Relaxed structures: Pnnm RuAs2(001) on I-42d CuInS2(101)

2 cells of RuAs2(001) on 2 of CuInS2(101), with [100] along [010]; the film is strained by +1.3% and +0.0% in the plane and −0.5% along its normal. The learned potential PET-MAD placed the film on the substrate, for up to three pairs of terminations. DFT then relaxed up to 6 Å on each side of the interface, with the rest of the substrate held and the rest of the film rigid, and the same atoms of each slab alone.

The interface (60 As, 20 Cu, 20 In, 30 Ru and 40 S atoms), relaxed in r2SCAN+rVV10:
170
Lattice="5.4971 0 0 0 12.3887 0 0 0 60.48" pbc="T T F"
S 1.465 2.058 7.226
S 4.213 8.253 7.226
Cu 5.491 0.662 7.863
Cu 2.743 6.857 7.863
Cu 0.31 3.42 8.514
Cu 3.058 9.614 8.514
S 1.242 5.568 8.693
S 3.99 11.762 8.693
In 2.645 1.441 9.274
In 5.393 7.635 9.274
S 4.224 3.237 10.057
S 1.476 9.432 10.057
In 2.75 5.154 10.642
In 0.001 11.348 10.642
S 1.394 0.859 11.381
S 4.143 7.053 11.381
Cu 0.013 2.629 11.864
Cu 2.761 8.823 11.864
S 1.215 4.486 12.476
S 3.963 10.68 12.476
Cu 2.748 0.145 13.091
Cu 0 6.339 13.091
S 4.123 1.927 13.564
S 1.374 8.122 13.564
In 2.748 3.852 14.323
In 0 10.046 14.323
S 4.282 5.705 14.939
S 1.534 11.899 14.939
In 0 1.364 15.554
In 2.748 7.559 15.554
S 1.374 3.289 16.313
S 4.123 9.483 16.313
Cu 0 5.071 16.786
Cu 2.748 11.266 16.786
S 3.963 0.73 17.402
S 1.215 6.925 17.402
Cu 2.748 2.584 18.018
Cu 0 8.778 18.018
S 4.123 4.367 18.49
S 1.374 10.561 18.49
In 0 0.097 19.249
In 2.748 6.291 19.249
S 1.534 1.95 19.865
S 4.282 8.144 19.865
In 0 3.803 20.481
In 2.748 9.998 20.481
S 1.374 5.728 21.239
S 4.123 11.922 21.239
Cu 2.748 1.316 21.712
Cu 0 7.51 21.712
S 3.963 3.17 22.328
S 1.215 9.364 22.328
Cu 2.748 5.023 22.944
Cu 0 11.217 22.944
S 1.374 0.611 23.417
S 4.123 6.806 23.417
In 0 2.536 24.176
In 2.748 8.73 24.176
S 1.534 4.389 24.791
S 4.282 10.584 24.791
In 2.748 0.048 25.407
In 0 6.243 25.407
S 4.099 1.992 26.145
S 1.441 8.094 26.209
Cu 2.792 3.821 26.644
Cu 0.06 9.88 26.571
S 1.186 11.79 27.177
S 4.012 5.635 27.334
Cu 5.458 1.242 27.814
Cu 2.662 7.443 28.118
S 1.368 3.015 28.284
S 4.204 9.15 28.257
In 2.797 11.042 28.899
In 0.219 5.052 29.099
S 4.343 0.486 29.647
S 1.34 7.074 29.98
In 2.497 2.013 30.233
S 3.795 4.53 30.69
In 4.966 8.971 30.685
S 1.493 10.507 30.871
As 2.058 7.342 32.423
Ru 3.053 9.6 32.532
As 2.1 1.024 32.574
Ru 3.079 3.386 32.586
As 3.938 5.712 32.627
As 4.017 11.809 32.595
As 4.824 2.512 33.945
As 4.864 8.744 33.898
Ru 0.288 0.254 34.038
As 1.262 4.176 33.956
Ru 0.334 6.46 33.98
As 1.258 10.384 33.973
As 2.1 1.085 35.504
Ru 3.044 3.356 35.5
As 4.007 5.624 35.502
As 2.125 7.279 35.462
Ru 3.053 9.544 35.478
As 3.975 11.815 35.507
As 4.859 8.727 36.944
Ru 0.293 0.254 36.969
As 4.858 2.53 36.959
As 1.24 4.18 36.964
Ru 0.312 6.455 36.951
As 1.244 10.365 36.952
As 2.118 1.08 38.449
As 2.118 7.274 38.449
Ru 3.051 3.356 38.45
As 3.993 5.622 38.45
Ru 3.051 9.55 38.45
As 3.993 11.816 38.45
Ru 0.305 0.257 39.937
As 4.861 2.531 39.939
As 1.243 4.184 39.938
Ru 0.305 6.451 39.937
As 4.861 8.726 39.939
As 1.243 10.379 39.938
As 2.118 1.08 41.426
Ru 3.051 3.356 41.428
As 3.993 5.622 41.428
As 2.118 7.274 41.426
Ru 3.051 9.55 41.428
As 3.993 11.816 41.428
Ru 0.305 0.257 42.915
As 4.861 2.531 42.917
As 1.243 4.184 42.915
Ru 0.305 6.451 42.915
As 4.861 8.726 42.917
As 1.243 10.379 42.915
As 2.118 1.08 44.404
Ru 3.051 3.356 44.405
As 3.993 5.622 44.405
As 2.118 7.274 44.404
Ru 3.051 9.55 44.405
As 3.993 11.816 44.405
Ru 0.305 0.257 45.892
As 4.861 2.531 45.894
As 1.243 4.184 45.892
Ru 0.305 6.451 45.892
As 4.861 8.726 45.894
As 1.243 10.379 45.892
As 2.118 1.08 47.381
Ru 3.051 3.356 47.382
As 3.993 5.622 47.382
As 2.118 7.274 47.381
Ru 3.051 9.55 47.382
As 3.993 11.816 47.382
Ru 0.306 0.255 48.877
As 4.859 2.532 48.871
As 1.248 4.178 48.871
Ru 0.306 6.449 48.877
As 4.859 8.726 48.871
As 1.248 10.372 48.871
Ru 3.054 3.355 50.333
Ru 3.054 9.549 50.333
As 2.124 1.087 50.351
As 3.988 5.617 50.352
As 2.124 7.282 50.351
As 3.988 11.811 50.352
Ru 0.31 0.257 51.825
Ru 0.31 6.451 51.825
As 4.863 2.533 51.87
As 1.247 4.176 51.87
As 4.863 8.728 51.87
As 1.247 10.37 51.87
Ru 3.052 3.354 53.157
Ru 3.052 9.548 53.157
As 2.163 1.109 53.261
As 3.947 5.599 53.26
As 2.163 7.304 53.261
As 3.947 11.793 53.26

The strained slab of Pnnm RuAs2(001) alone (60 As and 30 Ru atoms), relaxed in r2SCAN+rVV10:
90
Lattice="5.4971 0 0 0 12.3887 0 0 0 34.56" pbc="T T F"
As 2.176 1.111 6.913
As 3.967 5.581 6.912
As 2.176 7.305 6.913
As 3.967 11.775 6.912
Ru 3.072 3.346 6.981
Ru 3.072 9.54 6.981
As 4.848 2.512 8.322
As 1.295 4.18 8.322
As 4.848 8.706 8.322
As 1.295 10.375 8.322
Ru 0.323 0.249 8.364
Ru 0.323 6.443 8.364
As 2.131 1.075 9.837
As 4.012 5.617 9.836
As 2.131 7.269 9.837
As 4.012 11.812 9.836
Ru 3.072 3.346 9.863
Ru 3.072 9.54 9.863
Ru 0.322 0.248 11.323
As 4.879 2.519 11.328
As 1.262 4.173 11.326
Ru 0.322 6.443 11.323
As 4.879 8.714 11.328
As 1.262 10.367 11.326
As 2.136 1.072 12.813
Ru 3.069 3.347 12.814
As 4.012 5.614 12.814
As 2.136 7.266 12.813
Ru 3.069 9.542 12.814
As 4.012 11.808 12.814
Ru 0.323 0.248 14.301
As 4.88 2.523 14.303
As 1.261 4.176 14.302
Ru 0.323 6.443 14.301
As 4.88 8.718 14.303
As 1.261 10.37 14.302
As 2.136 1.072 15.79
Ru 3.069 3.347 15.792
As 4.012 5.614 15.791
As 2.136 7.266 15.79
Ru 3.069 9.542 15.792
As 4.012 11.808 15.791
Ru 0.323 0.248 17.279
As 4.88 2.523 17.28
As 1.261 4.176 17.279
Ru 0.323 6.443 17.279
As 4.88 8.718 17.28
As 1.261 10.37 17.279
As 2.136 1.072 18.767
Ru 3.069 3.347 18.769
As 4.012 5.614 18.769
As 2.136 7.266 18.767
Ru 3.069 9.542 18.769
As 4.012 11.808 18.769
Ru 0.323 0.248 20.256
As 4.88 2.523 20.258
As 1.261 4.176 20.256
Ru 0.323 6.443 20.256
As 4.88 8.718 20.258
As 1.261 10.37 20.256
As 2.136 1.072 21.745
Ru 3.069 3.347 21.746
As 4.012 5.614 21.746
As 2.136 7.266 21.745
Ru 3.069 9.542 21.746
As 4.012 11.808 21.746
Ru 0.325 0.247 23.24
As 4.877 2.523 23.235
As 1.266 4.17 23.235
Ru 0.325 6.441 23.24
As 4.877 8.718 23.235
As 1.266 10.364 23.235
As 2.142 1.079 24.715
Ru 3.072 3.347 24.697
As 4.006 5.609 24.716
As 2.142 7.274 24.715
Ru 3.072 9.541 24.697
As 4.006 11.803 24.716
Ru 0.328 0.249 26.189
As 4.881 2.525 26.234
As 1.265 4.168 26.233
Ru 0.328 6.443 26.189
As 4.881 8.72 26.234
As 1.265 10.362 26.233
Ru 3.071 3.346 27.521
Ru 3.071 9.54 27.521
As 2.181 1.101 27.625
As 3.965 5.591 27.624
As 2.181 7.295 27.625
As 3.965 11.785 27.624

The interface (60 As, 20 Cu, 20 In, 30 Ru and 40 S atoms), relaxed in r2SCAN+rVV10:
170
Lattice="5.4971 0 0 0 12.3887 0 0 0 60.48" pbc="T T F"
S 1.353 5.666 7.176
S 4.101 11.86 7.176
S 4.359 3.288 8.377
S 1.611 9.483 8.377
In 3.139 1.217 8.461
In 0.39 7.411 8.461
In 2.766 5.019 9.042
In 0.017 11.214 9.042
S 1.266 0.827 9.959
S 4.014 7.021 9.959
Cu 5.394 2.672 10.317
Cu 2.646 8.867 10.317
S 1.237 4.461 10.961
S 3.985 10.655 10.961
Cu 2.767 0.115 11.563
Cu 0.018 6.309 11.563
S 4.109 1.922 12.073
S 1.361 8.117 12.073
In 2.748 3.852 12.821
In 0 10.046 12.821
S 4.282 5.705 13.436
S 1.534 11.899 13.436
In 0 1.364 14.052
In 2.748 7.559 14.052
S 1.374 3.289 14.811
S 4.123 9.483 14.811
Cu 0 5.071 15.284
Cu 2.748 11.266 15.284
S 3.963 0.73 15.899
S 1.215 6.925 15.899
Cu 2.748 2.584 16.515
Cu 0 8.778 16.515
S 4.123 4.367 16.988
S 1.374 10.561 16.988
In 0 0.097 17.747
In 2.748 6.291 17.747
S 1.534 1.95 18.363
S 4.282 8.144 18.363
In 0 3.803 18.978
In 2.748 9.998 18.978
S 1.374 5.728 19.737
S 4.123 11.922 19.737
Cu 2.748 1.316 20.21
Cu 0 7.51 20.21
S 3.963 3.17 20.826
S 1.215 9.364 20.826
Cu 2.748 5.023 21.442
Cu 0 11.217 21.442
S 1.374 0.611 21.914
S 4.123 6.806 21.914
In 0 2.536 22.673
In 2.748 8.73 22.673
S 1.534 4.389 23.289
S 4.282 10.584 23.289
In 2.748 0.048 23.905
In 0 6.243 23.905
S 4.123 1.972 24.664
S 1.374 8.167 24.664
Cu 2.748 3.755 25.136
Cu 0 9.95 25.136
S 3.963 5.609 25.752
S 1.215 11.803 25.752
Cu 5.48 1.26 26.382
Cu 2.759 7.479 26.379
S 1.355 3.044 26.812
S 4.213 9.2 26.887
In 2.759 11.088 27.528
In 0.028 4.983 27.577
S 4.189 0.596 28.166
S 1.534 6.864 28.241
In 2.642 2.434 28.869
In 0.042 8.727 28.983
S 3.967 4.476 29.48
S 1.522 10.641 29.611
Cu 3.085 6.553 29.821
Cu 5.055 11.99 30.053
S 0.881 1.575 30.381
Cu 5.481 3.629 30.859
S 4.151 8.149 30.912
Cu 3.164 10.413 31.253
As 4.942 11.582 32.41
Ru 0.458 1.526 32.65
As 5.056 5.333 32.629
Ru 0.323 7.668 32.639
As 1.262 9.883 32.665
As 1.377 3.773 32.79
As 2.2 0.631 33.996
As 2.203 6.818 33.986
Ru 3.161 10.736 34.027
As 4.147 2.262 34.052
Ru 3.223 4.542 34.117
As 4.105 8.462 34.07
As 4.956 11.554 35.527
Ru 0.425 1.424 35.585
As 1.379 3.697 35.609
As 4.999 5.357 35.582
Ru 0.434 7.622 35.562
As 1.352 9.904 35.552
As 2.23 0.604 37.029
As 4.112 2.25 37.042
Ru 3.179 4.528 37.048
As 2.238 6.803 37.032
As 4.114 8.45 37.033
Ru 3.165 10.724 37.024
Ru 0.425 1.433 38.527
As 1.368 3.7 38.527
As 4.989 5.352 38.525
Ru 0.425 7.628 38.527
As 1.368 9.894 38.527
As 4.989 11.546 38.525
As 2.236 0.609 40.016
As 4.114 2.262 40.014
Ru 3.177 4.529 40.014
As 2.236 6.803 40.016
As 4.114 8.456 40.014
Ru 3.177 10.723 40.014
Ru 0.425 1.433 41.504
As 1.368 3.7 41.504
As 4.989 5.352 41.503
Ru 0.425 7.628 41.504
As 1.368 9.894 41.504
As 4.989 11.546 41.503
As 2.236 0.609 42.993
As 4.114 2.262 42.992
Ru 3.177 4.529 42.991
As 2.236 6.803 42.993
As 4.114 8.456 42.992
Ru 3.177 10.723 42.991
Ru 0.425 1.433 44.482
As 1.368 3.7 44.482
As 4.989 5.352 44.48
Ru 0.425 7.628 44.482
As 1.368 9.894 44.482
As 4.989 11.546 44.48
As 2.236 0.609 45.971
As 4.114 2.262 45.969
Ru 3.177 4.529 45.969
As 2.236 6.803 45.971
As 4.114 8.456 45.969
Ru 3.177 10.723 45.969
Ru 0.425 1.433 47.459
As 1.368 3.7 47.459
As 4.989 5.352 47.458
Ru 0.425 7.628 47.459
As 1.368 9.894 47.459
As 4.989 11.546 47.458
As 2.233 0.609 48.948
As 4.119 2.255 48.948
As 2.233 6.804 48.948
As 4.119 8.45 48.948
Ru 3.178 4.527 48.953
Ru 3.178 10.721 48.953
Ru 0.429 1.433 50.409
As 1.362 3.695 50.429
As 4.995 5.359 50.428
Ru 0.429 7.627 50.409
As 1.362 9.889 50.429
As 4.995 11.554 50.428
As 2.237 0.611 51.947
As 4.118 2.254 51.946
Ru 3.181 4.529 51.902
As 2.237 6.805 51.947
As 4.118 8.448 51.946
Ru 3.181 10.723 51.902
Ru 0.427 1.431 53.234
Ru 0.427 7.626 53.234
As 1.321 3.676 53.337
As 5.034 5.381 53.338
As 1.321 9.871 53.337
As 5.034 11.575 53.338
